Relaxed point defects in Bi2TeO5 (Aem2)

Each is one defect in a periodic cell, named by the atoms that it adds and removes. Nearby atoms may have rearranged, and its site needn't be the most stable one. Unless it was free, the lattice is the bulk crystal's, which may come from another functional.

Po in place of one Bi atom (Bi23O60PoTe12, charge -1), loosely relaxed in r2SCAN+rVV10:
96
Lattice="-11.5418 0 0 0 8.2209 8.2457 0 8.2209 -8.2457" pbc="T T T"
O -0.009 8.213 -6.926
Te -4.145 9.597 -5.856
Te -7.267 6.931 -5.774
Bi -1.211 6.872 -5.694
Bi -10.253 9.687 -5.7
O -2.628 9.012 -4.934
O -8.764 7.551 -4.839
O -4.787 10.844 -4.608
O -0.194 10.911 -4.459
O -11.428 5.522 -4.424
O -6.479 5.913 -4.392
O -3.366 5.622 -4.196
O -11.518 8.176 -4.16
O -9.16 4.464 -3.554
O -2.394 12.696 -3.64
O -9.233 10.331 -3.419
Te -4.217 6.898 -3.12
Bi -10.175 6.728 -2.988
Te -7.561 9.562 -3.044
Bi -1.195 9.517 -2.947
Bi -4.336 12.445 -2.942
Bi -1.332 4.122 -2.824
Bi -7.207 4.224 -2.846
Bi -10.269 12.337 -2.813
O -2.656 7.412 -2.202
O -4.994 5.786 -1.829
O -8.459 8.433 -1.798
O -6.799 10.786 -1.816
O -5.039 2.507 -1.699
O -0.182 2.676 -1.679
O -0.056 5.496 -1.689
O -6.555 14.179 -1.682
O -11.45 10.905 -1.63
O -0.057 13.745 -1.622
O -11.539 8.182 -1.414
O -3.389 10.88 -1.436
O -3.418 13.9 -1.355
O -8.167 2.628 -1.347
O -8.014 5.59 -1.102
O -2.391 4.516 -0.856
O -9.23 12.588 -0.843
Te -7.257 1.294 -0.394
Te -4.216 9.579 -0.364
Bi -1.292 6.696 -0.273
Te -7.115 7.052 -0.293
Bi -10.271 14.934 -0.296
Bi -1.238 1.286 -0.177
Bi -10.288 9.523 -0.211
Bi -7.264 12.361 -0.193
Te -4.267 15.143 -0.242
Bi -10.194 4.06 -0.091
Bi -4.35 4.289 -0.1
Bi -1.288 12.29 -0.083
O -2.673 9.019 0.514
O -8.723 0.647 0.553
O -2.718 15.681 0.65
O -6.029 6.09 0.938
O -8.521 7.528 0.866
O -6.418 2.286 0.976
O -11.451 2.681 1.027
O -5.012 10.638 0.97
O -11.308 5.545 1.062
O -0.059 10.877 1.06
O -0.077 13.7 1.116
O -4.95 13.966 1.062
O -3.281 2.594 1.257
O -11.48 8.255 1.348
O -8.164 10.807 1.268
O -3.365 5.651 1.499
O -8.156 13.818 1.506
O -9.138 3.638 1.911
O -2.35 12.068 1.928
Te -7.358 9.58 2.448
Te -4.318 6.974 2.454
Bi -1.302 9.678 2.504
Bi -1.342 4.147 2.633
Bi -10.301 6.938 2.577
Bi -4.301 12.261 2.587
Po -7.221 3.655 2.665
Bi -10.213 12.326 2.694
O -8.97 9.134 3.277
O -2.759 7.543 3.371
O -0.178 5.614 3.743
O -6.688 10.765 3.756
O -5.057 5.934 3.852
O -11.442 10.92 3.85
O -0.044 8.23 4.075
O -3.387 10.768 4.204
O -8.004 5.123 4.26
Te -7.379 6.712 5.058
Bi -1.428 6.751 5.203
Bi -10.36 9.531 5.307
Te -4.346 9.549 5.262
O -9.046 7.166 5.798
O -2.9 8.868 6.221
O -11.512 8.221 6.828

Po in place of one Bi atom (Bi23O60PoTe12, atomic moments summing to 0.6 μB), loosely relaxed in r2SCAN+rVV10:
96
Lattice="-11.5418 0 0 0 8.2209 8.2457 0 8.2209 -8.2457" pbc="T T T"
O -11.501 8.246 -6.89
Te -7.241 6.894 -5.819
Te -4.233 9.583 -5.814
Bi -10.21 9.745 -5.773
Bi -1.199 6.921 -5.673
O -8.701 7.541 -4.857
O -2.673 9.055 -4.929
O -11.314 5.625 -4.469
O -6.497 5.78 -4.495
O -5.009 10.655 -4.469
O -0.088 10.962 -4.429
O -3.414 5.595 -4.189
O -11.517 8.276 -4.142
O -8.097 10.864 -4.049
O -9.141 4.008 -3.63
O -2.374 12.341 -3.599
Te -4.194 6.901 -3.095
Bi -10.237 6.916 -2.955
Te -7.27 9.528 -3.029
Bi -1.246 9.635 -2.986
Bi -7.192 4.132 -2.933
Bi -4.316 12.343 -2.895
Bi -1.343 4.197 -2.821
Bi -10.211 12.35 -2.824
O -2.597 7.392 -2.251
O -8.827 8.989 -2.157
O -0.385 2.562 -1.849
O -5.003 2.468 -1.654
O -11.537 5.515 -1.651
O -4.968 5.862 -1.735
O -6.502 10.569 -1.658
O -11.415 10.914 -1.712
O -11.393 13.777 -1.691
O -6.632 13.962 -1.736
O -8.099 5.754 -1.517
O -11.532 8.239 -1.414
O -3.386 13.873 -1.373
O -3.397 10.85 -1.296
O -8.112 2.78 -1.211
O -2.37 4.347 -0.869
O -9.166 12.097 -0.865
Te -7.282 1.369 -0.298
Bi -1.247 6.816 -0.252
Te -7.27 6.928 -0.302
Te -4.268 9.514 -0.309
Bi -1.261 1.391 -0.181
Bi -4.315 4.197 -0.161
Bi -10.25 9.678 -0.249
Bi -7.223 12.268 -0.161
Bi -10.299 15.091 -0.198
Te -4.23 15.103 -0.24
Bi -1.345 12.35 -0.095
Po -10.071 4.302 -0.016
O -8.806 0.732 0.579
O -8.777 7.518 0.624
O -2.752 8.907 0.605
O -2.695 15.67 0.643
O -11.405 2.719 1.039
O -6.583 5.715 0.965
O -0.13 10.911 1
O -6.477 2.31 1.12
O -11.389 5.507 1.094
O -5.07 10.531 1.059
O -0.197 13.797 1.054
O -4.912 13.917 1.057
O -3.403 2.672 1.382
O -3.366 5.675 1.449
O -0.043 8.238 1.354
O -8.142 10.822 1.427
O -8.157 13.839 1.4
O -9.125 3.732 1.849
O -2.397 12.014 1.859
Te -4.279 6.927 2.503
Te -7.317 9.512 2.48
Bi -1.332 9.735 2.47
Bi -7.168 4.061 2.596
Bi -10.329 6.982 2.591
Bi -4.328 12.25 2.594
Bi -1.338 4.131 2.676
Bi -10.177 12.367 2.666
O -8.888 8.993 3.357
O -2.816 7.557 3.466
O -11.415 10.945 3.746
O -0.184 5.625 3.781
O -5.038 5.78 3.794
O -6.542 10.579 3.823
O -8.165 5.608 4.047
O -0.004 8.274 4.141
O -3.329 10.822 4.281
Te -7.35 6.865 5.187
Bi -1.263 6.858 5.302
Te -4.274 9.543 5.282
Bi -10.329 9.713 5.273
O -8.918 7.394 6.042
O -2.851 8.863 6.277
O -0.015 8.226 6.894

Po in place of one Bi atom (Bi23O60PoTe12, charge +1), relaxed in r2SCAN+rVV10:
96
Lattice="-11.5418 0 0 0 8.2209 8.2457 0 8.2209 -8.2457" pbc="T T T"
O -11.538 8.198 -6.83
Bi -1.394 6.647 -5.803
Te -7.317 6.95 -5.778
Te -4.281 9.508 -5.762
Po -10.41 9.489 -5.718
O -8.885 7.51 -4.912
O -2.818 8.871 -4.797
O -0.148 10.805 -4.579
O -11.442 5.543 -4.479
O -6.56 5.87 -4.433
O -5.073 10.595 -4.44
O -3.375 5.676 -4.079
O -11.441 8.292 -4.125
O -8.251 10.778 -4.121
O -2.367 12.07 -3.651
O -9.17 4.265 -3.616
Bi -10.275 6.775 -2.994
Te -4.241 6.932 -2.982
Te -7.325 9.55 -3.034
Bi -1.279 9.63 -2.978
Bi -7.221 4.149 -2.909
Bi -4.314 12.252 -2.922
Bi -1.335 4.072 -2.823
Bi -10.178 12.346 -2.844
O -2.715 7.515 -2.084
O -8.806 8.927 -2.082
O -4.999 2.391 -1.729
O -0.103 2.662 -1.719
O -0.184 5.547 -1.72
O -4.94 5.772 -1.67
O -6.606 10.713 -1.738
O -11.358 10.887 -1.743
O -11.406 13.767 -1.728
O -6.472 14.08 -1.68
O -0.01 8.206 -1.372
O -3.382 13.788 -1.357
O -8.176 2.613 -1.349
O -8.146 5.595 -1.292
O -3.354 10.778 -1.333
O -2.357 3.887 -0.852
O -9.148 12.617 -0.904
Te -4.246 15.119 -0.354
Te -7.312 1.345 -0.267
Bi -1.285 1.43 -0.298
Bi -10.222 14.971 -0.271
Bi -4.31 4.052 -0.156
Bi -1.263 6.831 -0.213
Te -7.3 6.901 -0.245
Te -4.244 9.547 -0.235
Bi -10.308 9.562 -0.207
Bi -7.209 12.404 -0.166
Bi -10.157 4.102 -0.077
Bi -1.338 12.324 -0.131
O -8.856 7.467 0.62
O -2.711 15.688 0.561
O -8.823 0.786 0.681
O -2.734 8.93 0.665
O -6.549 2.483 1.023
O -11.308 2.586 1.037
O -11.395 5.524 1.022
O -0.226 10.854 1.026
O -0.127 13.759 0.989
O -5.069 14.105 1.007
O -6.542 5.838 1.114
O -4.93 10.716 1.067
O -3.368 5.571 1.392
O -11.523 8.183 1.371
O -8.173 10.871 1.395
O -8.158 13.871 1.414
O -3.372 2.579 1.473
O -2.406 12.691 1.831
O -9.158 4.278 1.886
Te -7.292 9.587 2.444
Bi -10.243 6.731 2.509
Te -4.22 6.86 2.457
Bi -7.218 4.119 2.611
Bi -1.372 4.105 2.64
Bi -1.227 9.537 2.559
Bi -4.347 12.439 2.581
Bi -10.201 12.33 2.678
O -2.67 7.42 3.335
O -8.793 8.959 3.355
O -0.177 5.512 3.797
O -4.941 5.754 3.799
O -6.562 10.684 3.789
O -11.355 10.859 3.785
O -11.51 8.189 4.112
O -3.41 10.909 4.09
O -8.135 5.606 4.215
Te -4.221 9.587 5.146
Te -7.249 6.918 5.216
Bi -1.25 6.861 5.287
Bi -10.251 9.571 5.286
O -2.635 9.066 6
O -8.763 7.518 6.136
O -11.535 8.209 6.846

Po in place of one Bi atom (Bi23O60PoTe12, charge +1), loosely relaxed in HSE06:
96
Lattice="-11.5418 0 0 0 8.2209 8.2457 0 8.2209 -8.2457" pbc="T T T"
O -2.778 7.518 -7.538
O -0.015 8.224 -6.867
Te -7.27 6.885 -5.756
Te -4.238 9.574 -5.756
Bi -1.245 6.847 -5.722
Bi -10.3 9.598 -5.731
O -8.757 7.507 -4.84
O -2.755 8.974 -4.83
O -11.354 5.581 -4.51
O -4.968 10.735 -4.475
O -0.191 10.863 -4.479
O -6.507 5.833 -4.406
O -8.083 10.824 -4.161
O -3.399 5.574 -4.072
O -11.513 8.202 -4.133
O -9.144 4.332 -3.643
O -2.397 12.544 -3.64
Bi -10.208 6.765 -3.032
Te -4.217 6.869 -3.015
Bi -1.206 9.541 -2.955
Te -7.227 9.582 -3.03
Bi -7.217 4.157 -2.921
Bi -4.31 12.377 -2.883
Bi -1.338 4.088 -2.822
Bi -10.203 12.313 -2.807
O -2.674 7.418 -2.136
O -8.72 8.98 -2.118
O -11.306 10.818 -1.755
O -11.428 13.735 -1.763
O -4.98 2.486 -1.658
O -0.174 2.631 -1.722
O -0.085 5.494 -1.728
O -4.988 5.819 -1.665
O -6.537 10.737 -1.739
O -6.533 14.048 -1.725
O -0.005 8.182 -1.379
O -8.166 2.596 -1.347
O -8.142 5.642 -1.32
O -3.377 10.831 -1.31
O -3.382 13.877 -1.291
O -2.36 4.247 -0.891
O -9.155 12.504 -0.901
Bi -1.259 6.757 -0.267
Te -4.263 9.557 -0.273
Bi -10.287 14.938 -0.301
Bi -1.232 1.317 -0.203
Te -7.29 1.382 -0.249
Bi -10.248 4.088 -0.155
Bi -4.277 4.132 -0.161
Te -7.292 6.852 -0.2
Bi -10.304 9.542 -0.214
Bi -7.233 12.36 -0.154
Te -4.26 15.118 -0.215
Bi -1.387 12.302 -0.057
O -8.749 0.695 0.65
O -8.795 7.485 0.661
O -2.802 8.907 0.667
O -11.343 2.637 1.001
O -11.337 5.539 1.01
O -0.181 10.837 0.982
O -0.216 13.787 0.997
O -6.601 2.515 1.099
O -6.637 5.678 1.134
O -5.039 10.624 1.054
O -4.973 13.974 1.088
O -8.168 10.822 1.348
O -3.371 2.574 1.38
O -0.024 8.211 1.365
O -3.376 5.628 1.491
O -8.137 13.811 1.472
O -9.066 4.043 1.863
O -2.392 12.176 1.872
Bi -10.338 6.86 2.526
Te -4.295 6.888 2.504
Te -7.324 9.583 2.459
Bi -1.288 9.646 2.493
Po -7.261 4.08 2.576
Bi -4.318 12.285 2.607
Bi -1.372 4.097 2.681
Bi -10.183 12.321 2.695
O -8.845 9.013 3.351
O -2.876 7.556 3.492
O -0.216 5.591 3.713
O -5.092 5.785 3.802
O -6.614 10.713 3.769
O -11.365 10.87 3.778
O -8.07 5.533 4.064
O -0.048 8.201 4.108
O -3.372 10.79 4.215
Te -7.298 6.85 5.167
Bi -1.342 6.759 5.227
Bi -10.337 9.518 5.267
Te -4.268 9.556 5.286
O -8.884 7.329 5.997
O -2.813 8.908 6.225
O -11.537 8.178 6.869

Po in place of one Bi atom (Bi23O60PoTe12, atomic moments summing to 0.7 μB), loosely relaxed in HSE06:
96
Lattice="-11.5418 0 0 0 8.2209 8.2457 0 8.2209 -8.2457" pbc="T T T"
O 0 8.224 -6.874
Te -4.19 9.589 -5.776
Te -7.266 6.902 -5.742
Bi -1.225 6.874 -5.718
Bi -10.264 9.657 -5.738
O -2.676 8.986 -4.893
O -8.713 7.56 -4.783
O -11.352 5.578 -4.519
O -4.883 10.721 -4.464
O -0.204 10.878 -4.486
O -6.493 5.851 -4.394
O -3.376 5.6 -4.161
O -11.492 8.198 -4.118
O -8.577 10.671 -3.778
O -2.415 12.587 -3.656
O -9.155 4.354 -3.627
Te -4.199 6.875 -3.083
Bi -10.199 6.735 -3.02
Bi -1.178 9.532 -2.955
Bi -7.223 4.173 -2.894
Te -7.393 9.526 -2.943
Bi -4.338 12.371 -2.925
Bi -1.363 4.104 -2.813
Bi -10.195 12.314 -2.821
O -2.657 7.404 -2.18
O -8.647 8.67 -1.883
O -4.979 5.799 -1.774
O -11.263 10.787 -1.76
O -4.985 2.514 -1.688
O -0.231 2.637 -1.727
O -0.089 5.49 -1.74
O -6.647 10.682 -1.667
O -11.478 13.746 -1.738
O -6.546 14.035 -1.739
O 0 8.162 -1.367
O -3.401 10.836 -1.353
O -8.171 2.595 -1.344
O -3.396 13.878 -1.32
O -8.117 5.62 -1.243
O -2.38 4.364 -0.903
O -9.174 12.535 -0.9
Te -7.255 1.398 -0.259
Bi -1.276 6.722 -0.287
Te -7.23 6.985 -0.316
Te -4.255 9.558 -0.299
Bi -10.307 14.934 -0.307
Bi -1.241 1.304 -0.191
Bi -4.316 4.218 -0.159
Bi -10.305 9.503 -0.189
Bi -7.253 12.346 -0.154
Te -4.258 15.11 -0.228
Bi -10.215 4.075 -0.116
Bi -1.374 12.295 -0.066
O -2.772 8.925 0.617
O -8.686 0.712 0.683
O -2.767 15.716 0.694
O -8.645 7.502 0.778
O -6.26 5.973 0.93
O -11.372 2.638 0.977
O -6.535 2.559 1.04
O -11.298 5.555 0.995
O -5.028 10.616 1.034
O -0.18 10.834 0.972
O -0.212 13.759 1.013
O -4.96 13.959 1.075
O -8.168 10.806 1.337
O -3.363 2.608 1.357
O -0.015 8.22 1.379
O -3.361 5.659 1.464
O -8.163 13.832 1.51
O -2.398 12.117 1.849
O -9.147 3.819 1.907
Po -7.277 4.093 2.535
Bi -10.338 6.891 2.542
Te -4.326 6.9 2.471
Te -7.342 9.574 2.472
Bi -1.303 9.658 2.48
Bi -4.32 12.269 2.584
Bi -1.388 4.108 2.679
Bi -10.185 12.318 2.701
O -8.883 9.035 3.355
O -2.89 7.521 3.488
O -0.243 5.617 3.685
O -5.117 5.747 3.738
O -6.638 10.729 3.768
O -11.387 10.877 3.772
O -8.124 5.487 4.097
O -0.052 8.203 4.118
O -3.375 10.769 4.199
Te -7.325 6.827 5.15
Bi -1.375 6.752 5.208
Bi -10.362 9.535 5.282
Te -4.292 9.558 5.277
O -8.888 7.354 6.003
O -2.861 8.896 6.242
O -11.533 8.207 6.875

Po in place of one Bi atom (Bi23O60PoTe12, charge -1), relaxed in HSE06:
96
Lattice="-11.5418 0 0 0 8.2209 8.2457 0 8.2209 -8.2457" pbc="T T T"
O -0.017 8.237 -6.902
Te -4.163 9.603 -5.831
Te -7.265 6.907 -5.75
Bi -1.207 6.881 -5.718
Bi -10.27 9.693 -5.725
O -2.691 8.991 -4.882
O -8.723 7.56 -4.801
O -4.815 10.853 -4.605
O -11.366 5.574 -4.493
O -0.23 10.89 -4.504
O -6.487 5.884 -4.382
O -3.375 5.643 -4.186
O -11.515 8.185 -4.141
O -2.397 12.671 -3.672
O -9.152 4.444 -3.585
O -9.217 10.33 -3.402
Te -4.22 6.883 -3.088
Bi -10.192 6.74 -3.016
Bi -1.193 9.529 -2.968
Te -7.571 9.563 -3.023
Bi -7.215 4.208 -2.857
Bi -4.323 12.431 -2.946
Bi -1.378 4.127 -2.8
Bi -10.25 12.33 -2.799
O -2.695 7.419 -2.149
O -4.982 5.754 -1.818
O -8.431 8.45 -1.778
O -6.813 10.8 -1.825
O -5.021 2.536 -1.714
O -0.268 2.639 -1.744
O -0.096 5.52 -1.749
O -11.433 10.892 -1.672
O -0.026 13.766 -1.672
O -6.546 14.128 -1.668
O -0.007 8.193 -1.392
O -3.385 10.849 -1.426
O -8.156 2.595 -1.329
O -3.413 13.905 -1.349
O -8.023 5.589 -1.099
O -2.4 4.486 -0.875
O -9.223 12.563 -0.871
Te -7.242 1.296 -0.358
Bi -1.262 6.704 -0.302
Te -7.115 7.027 -0.284
Te -4.213 9.58 -0.342
Bi -10.298 14.941 -0.325
Bi -1.238 1.306 -0.188
Bi -10.312 9.547 -0.222
Bi -7.277 12.339 -0.189
Te -4.268 15.123 -0.233
Bi -10.133 4.072 -0.065
Bi -4.347 4.283 -0.101
Bi -1.316 12.31 -0.079
O -8.666 0.626 0.607
O -2.716 8.988 0.569
O -2.765 15.707 0.685
O -6.02 6.076 0.925
O -8.475 7.54 0.896
O -6.423 2.317 0.989
O -11.399 2.669 0.973
O -11.227 5.591 1.004
O -5.001 10.658 0.966
O -0.103 10.871 1.009
O -0.138 13.74 1.06
O -4.942 13.946 1.063
O -3.289 2.572 1.284
O -8.16 10.774 1.277
O -11.464 8.278 1.365
O -3.362 5.645 1.51
O -8.151 13.818 1.521
O -9.106 3.657 1.871
O -2.366 12.094 1.885
Te -4.323 6.938 2.471
Te -7.358 9.58 2.47
Bi -1.282 9.687 2.485
Bi -1.37 4.152 2.648
Bi -10.295 6.945 2.552
Bi -4.295 12.271 2.571
Po -7.212 3.665 2.665
Bi -10.182 12.339 2.714
O -8.931 9.103 3.327
O -2.806 7.547 3.408
O -0.224 5.654 3.674
O -6.689 10.782 3.75
O -11.405 10.917 3.804
O -5.044 5.893 3.859
O -0.05 8.238 4.092
O -3.376 10.755 4.202
O -8.012 5.122 4.273
Te -7.368 6.678 5.093
Bi -1.412 6.766 5.171
Bi -10.386 9.549 5.292
Te -4.337 9.565 5.269
O -8.991 7.19 5.858
O -2.939 8.861 6.255
O -11.513 8.235 6.854

W in place of one Bi atom (Bi23O60Te12W, charge +3), loosely relaxed in r2SCAN+rVV10:
96
Lattice="-11.5418 0 0 0 8.2209 8.2457 0 8.2209 -8.2457" pbc="T T T"
O -0.074 8.38 -6.86
Te -7.377 6.876 -5.786
Te -4.328 9.51 -5.738
Bi -10.256 9.634 -5.701
Bi -1.243 6.936 -5.632
O -8.943 7.515 -4.955
O -2.925 8.872 -4.68
O -5.156 10.732 -4.548
O -0.124 10.952 -4.484
O -6.744 5.751 -4.43
O -11.407 5.62 -4.298
O -3.272 5.578 -4.195
O -11.476 8.349 -4.161
O -8.237 10.825 -4.173
O -2.421 12.081 -3.639
Te -7.327 9.573 -3.101
Bi -7.185 3.909 -2.985
Te -4.088 6.797 -3.015
Bi -1.315 9.754 -2.988
Bi -10.283 7.015 -2.891
Bi -4.373 12.299 -2.903
Bi -10.243 12.427 -2.802
Bi -1.134 4.221 -2.741
O -2.471 7.276 -2.203
O -8.871 9.01 -2.191
O -6.551 10.649 -1.767
O -6.631 13.892 -1.785
O -5.034 2.417 -1.745
O -4.744 5.603 -1.729
O -11.483 11.002 -1.686
O -11.401 13.875 -1.659
O -8.066 2.391 -1.511
O -10.986 3.181 -1.519
O -11.524 5.557 -1.395
O -11.536 8.32 -1.427
O -3.336 13.857 -1.373
O -3.439 10.824 -1.347
O -8.904 5.324 -0.96
O -9.19 12.072 -0.862
O -2.247 3.679 -0.849
Te -7.597 6.596 -0.364
Te -7.237 1.228 -0.298
Te -4.276 9.518 -0.297
Bi -10.2 9.808 -0.265
Te -4.197 15.117 -0.282
Bi -4.21 4.001 -0.201
Bi -1.236 7.058 -0.159
Bi -7.24 12.304 -0.166
Bi -10.329 15.235 -0.218
Bi -1.436 1.408 -0.147
Bi -1.312 12.413 -0.067
W -10.452 4.243 0.028
O -2.687 8.978 0.548
O -8.792 0.725 0.604
O -2.659 15.788 0.585
O -8.636 7.642 0.751
O -6.612 5.641 0.91
O -6.464 2.397 0.971
O -11.426 2.93 0.955
O -11.209 5.547 1.048
O -5.045 10.557 1.064
O -0.039 11.005 1.102
O -0.184 13.879 1.119
O -4.843 14.002 1.077
O -9.065 3.869 1.184
O -11.529 8.3 1.345
O -8.226 13.855 1.332
O -3.293 5.634 1.369
O -3.286 2.463 1.483
O -8.183 10.837 1.462
O -2.354 12.027 1.877
Te -4.305 6.815 2.42
Bi -7.182 4.037 2.474
Te -7.29 9.532 2.452
Bi -1.321 9.803 2.515
Bi -4.282 12.274 2.606
Bi -1.392 4.183 2.733
Bi -10.307 7.091 2.68
Bi -10.259 12.406 2.66
O -8.81 8.967 3.411
O -2.938 7.455 3.508
O -5.123 5.552 3.572
O -0.197 5.644 3.796
O -6.469 10.599 3.818
O -11.504 11.006 3.904
O -8.223 5.585 4.015
O -11.517 8.328 4.093
O -3.331 10.795 4.173
O -9.083 11.871 4.488
Te -7.355 6.813 5.153
Te -4.225 9.519 5.21
Bi -1.228 7.01 5.312
Bi -10.086 9.814 5.261
O -8.886 7.389 6.052
O -2.716 8.985 6.195
O -0.037 8.41 6.856

W in place of one Bi atom (Bi23O60Te12W, charge +1), loosely relaxed in r2SCAN+rVV10:
96
Lattice="-11.5418 0 0 0 8.2209 8.2457 0 8.2209 -8.2457" pbc="T T T"
O -0.043 8.269 -6.88
Te -7.35 6.848 -5.807
Bi -10.289 9.578 -5.752
Bi -1.313 6.913 -5.687
Te -4.238 9.591 -5.67
O -9 7.31 -5.058
O -2.644 8.9 -4.955
O -6.691 5.734 -4.459
O -0.088 10.93 -4.503
O -11.407 5.605 -4.351
O -0.009 8.294 -4.205
O -3.41 5.582 -4.093
O -4.774 10.306 -4
O -7.491 11.612 -3.971
O -9.194 3.809 -3.611
O -2.358 12.074 -3.632
Te -7.271 9.843 -3.247
Bi -1.335 9.762 -3.059
Te -4.26 6.832 -2.977
Bi -10.332 6.971 -2.979
Bi -7.228 3.952 -2.908
Bi -4.291 12.245 -2.879
Bi -1.353 4.169 -2.832
Bi -10.22 12.471 -2.781
O -9.057 9.637 -2.716
O -2.711 7.429 -2.135
O -6.644 13.896 -1.827
O -5.072 2.307 -1.696
O -0.073 2.764 -1.702
O -0.08 5.546 -1.651
O -11.499 11.017 -1.722
O -4.954 5.692 -1.646
O -6.546 10.399 -1.626
O -11.522 13.749 -1.63
O -8.195 2.488 -1.461
O -11.53 8.302 -1.457
O -3.323 13.871 -1.355
O -8.169 5.558 -1.319
O -3.418 10.855 -1.263
O -2.375 3.822 -0.858
O -9.213 12.117 -0.818
Te -7.337 1.081 -0.459
Bi -10.214 9.839 -0.372
Te -7.264 6.801 -0.275
Te -4.25 9.49 -0.28
Te -4.233 15.101 -0.27
Bi -1.305 1.497 -0.242
Bi -10.287 4.157 -0.234
Bi -1.186 6.977 -0.176
Bi -7.227 12.286 -0.174
Bi -10.341 15.128 -0.202
Bi -4.309 3.994 -0.122
Bi -1.341 12.384 -0.095
O -8.968 0.606 0.443
O -8.723 7.526 0.595
O -2.691 8.944 0.599
O -2.742 15.741 0.648
O -11.364 2.734 1.049
O -0.041 10.946 1.019
O -4.945 13.949 1.034
O -11.306 5.577 1.067
O -6.578 5.64 1.109
O -5.033 10.517 1.093
O -0.193 13.805 1.106
O -3.386 5.664 1.218
O -11.54 8.285 1.323
O -8.113 13.817 1.26
O -8.152 10.851 1.435
O -3.331 2.687 1.592
O -8.687 4.044 1.792
O -2.36 12.071 1.929
O -6.114 3.074 2.009
Te -4.396 6.699 2.411
Te -7.301 9.516 2.44
Bi -1.288 9.757 2.453
Bi -1.284 4.169 2.647
W -7.148 4.389 2.59
Bi -10.325 6.983 2.586
Bi -4.314 12.24 2.607
Bi -10.23 12.431 2.677
O -5.214 5.274 3.385
O -8.848 8.998 3.363
O -3.029 7.147 3.572
O -7.841 5.857 3.7
O -0.133 5.608 3.83
O -6.503 10.556 3.799
O -11.473 10.99 3.78
O -0.056 8.314 4.051
O -3.397 10.794 4.204
Te -4.267 9.475 5.217
Bi -10.242 9.768 5.198
Bi -1.254 6.945 5.318
Te -7.411 6.961 5.295
O -9.211 6.812 5.768
O -2.724 8.95 6.14
O -0.051 8.264 6.859

W in place of one Bi atom (Bi23O60Te12W, charge +2, atomic moments summing to 0.7 μB), loosely relaxed in r2SCAN+rVV10:
96
Lattice="-11.5418 0 0 0 8.2209 8.2457 0 8.2209 -8.2457" pbc="T T T"
O -0.032 8.269 -6.875
Te -7.363 6.845 -5.798
Bi -1.308 6.913 -5.68
Bi -10.324 9.585 -5.696
Te -4.21 9.569 -5.686
O -8.996 7.309 -5.025
O -2.626 8.896 -4.951
O -6.692 5.714 -4.458
O -0.091 10.931 -4.48
O -11.402 5.603 -4.347
O -0.018 8.294 -4.196
O -3.396 5.607 -4.112
O -4.793 10.321 -4.054
O -7.458 11.63 -4.03
O -9.182 3.809 -3.602
O -2.35 12.059 -3.617
Te -7.282 9.864 -3.264
Te -4.257 6.844 -2.992
Bi -10.343 6.968 -2.964
Bi -1.352 9.76 -3.032
Bi -7.212 4.005 -2.95
Bi -4.287 12.23 -2.882
Bi -1.354 4.167 -2.845
O -9.077 9.714 -2.754
Bi -10.225 12.446 -2.764
O -2.718 7.447 -2.136
O -6.661 13.851 -1.871
O -0.076 2.763 -1.704
O -0.093 5.553 -1.65
O -4.948 5.689 -1.672
O -11.517 11.024 -1.706
O -5.069 2.275 -1.648
O -6.553 10.429 -1.65
O -11.501 13.761 -1.607
O -0.005 8.313 -1.453
O -8.156 2.484 -1.394
O -3.31 13.863 -1.356
O -8.17 5.559 -1.348
O -3.419 10.84 -1.272
O -2.359 3.823 -0.863
O -9.232 12.12 -0.794
Te -7.253 1.198 -0.371
Te -7.274 6.804 -0.295
Te -4.266 9.491 -0.274
Bi -10.232 9.832 -0.35
Te -4.224 15.089 -0.271
Bi -1.307 1.509 -0.241
Bi -10.32 4.174 -0.235
Bi -1.211 6.987 -0.178
Bi -7.242 12.274 -0.161
Bi -10.373 15.106 -0.185
Bi -4.288 4.019 -0.136
Bi -1.35 12.382 -0.093
O -8.756 0.591 0.566
O -8.736 7.507 0.582
O -2.713 8.944 0.616
O -2.747 15.745 0.656
O -0.051 10.946 1.025
O -4.944 13.936 1.026
O -11.366 2.736 1.057
O -11.339 5.58 1.071
O -6.571 5.631 1.073
O -5.046 10.536 1.086
O -0.183 13.811 1.093
O -3.367 5.676 1.211
O -0.009 8.293 1.323
O -8.128 13.816 1.274
O -8.172 10.838 1.443
O -3.334 2.686 1.585
O -8.708 4.087 1.784
O -6.187 3.02 1.865
O -2.351 12.062 1.935
Te -4.402 6.671 2.414
Te -7.295 9.519 2.448
W -7.132 4.358 2.529
Bi -1.3 9.769 2.452
Bi -10.336 6.976 2.575
Bi -4.312 12.251 2.606
Bi -1.288 4.171 2.658
Bi -10.217 12.422 2.691
O -5.231 5.201 3.323
O -8.817 8.969 3.394
O -7.827 5.907 3.634
O -3.069 7.079 3.623
O -0.132 5.603 3.842
O -6.496 10.577 3.791
O -11.469 10.98 3.784
O -0.058 8.31 4.06
O -3.401 10.833 4.246
Te -7.418 6.889 5.224
Te -4.256 9.484 5.227
Bi -10.27 9.738 5.195
Bi -1.257 6.938 5.325
O -9.186 6.838 5.784
O -2.709 8.948 6.134
O -0.042 8.27 6.867
